Relaxed surfaces of ZnInAsSe (R3m)

Miller indices refer to the conventional cell with roughly a = 4.2 Å, c = 20.6 Å. A slab's termination, or an adsorbate's site, needn't be the most stable one. Unless it was free, the lattice is the bulk crystal's, which may come from another functional.

A (11-20) slab with H added as an adsorbate (4 As, 1 H, 4 In, 4 Se and 4 Zn atoms, net moment 1 μB), relaxed in r2SCAN with the first 8 atoms held:
17
Lattice="7.208 0 0 -2.4378 6.839 0 0 0 20.6278" pbc="T T F"
As 2.335 0.749 5.49
Se 4.757 4.361 5.977
In 2.481 3.146 6.413
Zn -2.15 6.755 6.467
In 3.438 0.061 7.774
Se 5.948 0.969 8.048
Zn 5.884 3.506 7.978
As 0.976 4.312 8.14
Zn 7.133 0.135 10.148
As 2.271 0.818 10.054
Se 4.73 4.387 10.086
In 2.261 3.411 10.245
Zn -1.043 3.207 11.657
Se 6.096 0.909 12.224
As 0.928 4.432 12.272
In 3.49 0.292 12.356
H 1.549 3.715 13.444

A (11-20) slab with H added as an adsorbate (4 As, 1 H, 4 In, 4 Se and 4 Zn atoms, net moment 1 μB), relaxed in r2SCAN with the first 8 atoms held:
17
Lattice="7.208 0 0 -2.4378 6.839 0 0 0 20.6278" pbc="T T F"
As 2.335 0.749 5.49
Se 4.757 4.361 5.977
In 2.481 3.146 6.413
Zn -2.15 6.755 6.467
In 3.438 0.061 7.774
Se 5.948 0.969 8.048
Zn 5.884 3.506 7.978
As 0.976 4.312 8.14
As 2.259 0.837 10.03
Zn 7.118 0.15 10.14
Se 4.735 4.403 10.068
In 2.27 3.443 10.268
Zn -1.036 3.239 11.662
Se 6.061 0.923 12.19
In 3.494 0.288 12.294
As 0.929 4.469 12.251
H 2.828 1.042 13.698

A (11-20) slab with H added as an adsorbate (4 As, 1 H, 4 In, 4 Se and 4 Zn atoms, net moment 1 μB), relaxed in r2SCAN with the first 8 atoms held:
17
Lattice="7.208 0 0 -2.4378 6.839 0 0 0 20.6278" pbc="T T F"
As 2.335 0.749 5.49
Se 4.757 4.361 5.977
In 2.481 3.146 6.413
Zn -2.15 6.755 6.467
In 3.438 0.061 7.774
Se 5.948 0.969 8.048
Zn 5.884 3.506 7.978
As 0.976 4.312 8.14
Zn 0.046 0.076 9.997
As 2.321 0.862 10.061
Se 4.691 4.396 10.067
In 2.14 3.474 10.38
Zn -0.915 3.502 11.635
Se 5.784 1.021 11.834
In 0.714 6.669 12.386
As 1.109 4.066 12.714
H 6.657 0.764 12.988

A (11-20) slab with H added as an adsorbate (4 As, 1 H, 4 In, 4 Se and 4 Zn atoms, net moment 1 μB), relaxed in r2SCAN with the first 8 atoms held:
17
Lattice="7.208 0 0 -2.4378 6.839 0 0 0 20.6278" pbc="T T F"
As 2.335 0.749 5.49
Se 4.757 4.361 5.977
In 2.481 3.146 6.413
Zn -2.15 6.755 6.467
In 3.438 0.061 7.774
Se 5.948 0.969 8.048
Zn 5.884 3.506 7.978
As 0.976 4.312 8.14
As 2.246 0.841 10.043
Zn 7.127 0.088 10.134
Se 4.718 4.34 10.095
In 2.228 3.423 10.267
H 0.323 5.199 11.163
Zn -1.07 3.122 11.674
Se 6.095 0.822 12.229
As 0.891 4.387 12.334
In 3.473 0.344 12.371

A (11-20) slab (4 As, 4 In, 4 Se and 4 Zn atoms), relaxed in r2SCAN with the first 8 atoms held:
16
Lattice="7.208 0 0 -2.4378 6.839 0 0 0 20.6278" pbc="T T F"
As 2.335 0.749 5.49
Se 4.757 4.361 5.977
In 2.481 3.146 6.413
Zn -2.15 6.755 6.467
In 3.438 0.061 7.774
Se 5.948 0.969 8.048
Zn 5.884 3.506 7.978
As 0.976 4.312 8.14
As 2.192 0.881 9.993
Zn 7.096 0.076 10.149
Se 4.725 4.379 10.079
In 2.215 3.471 10.351
Zn -0.927 3.334 11.659
In 1.267 6.555 11.714
Se 5.977 0.935 12.152
As 1.117 4.158 12.638
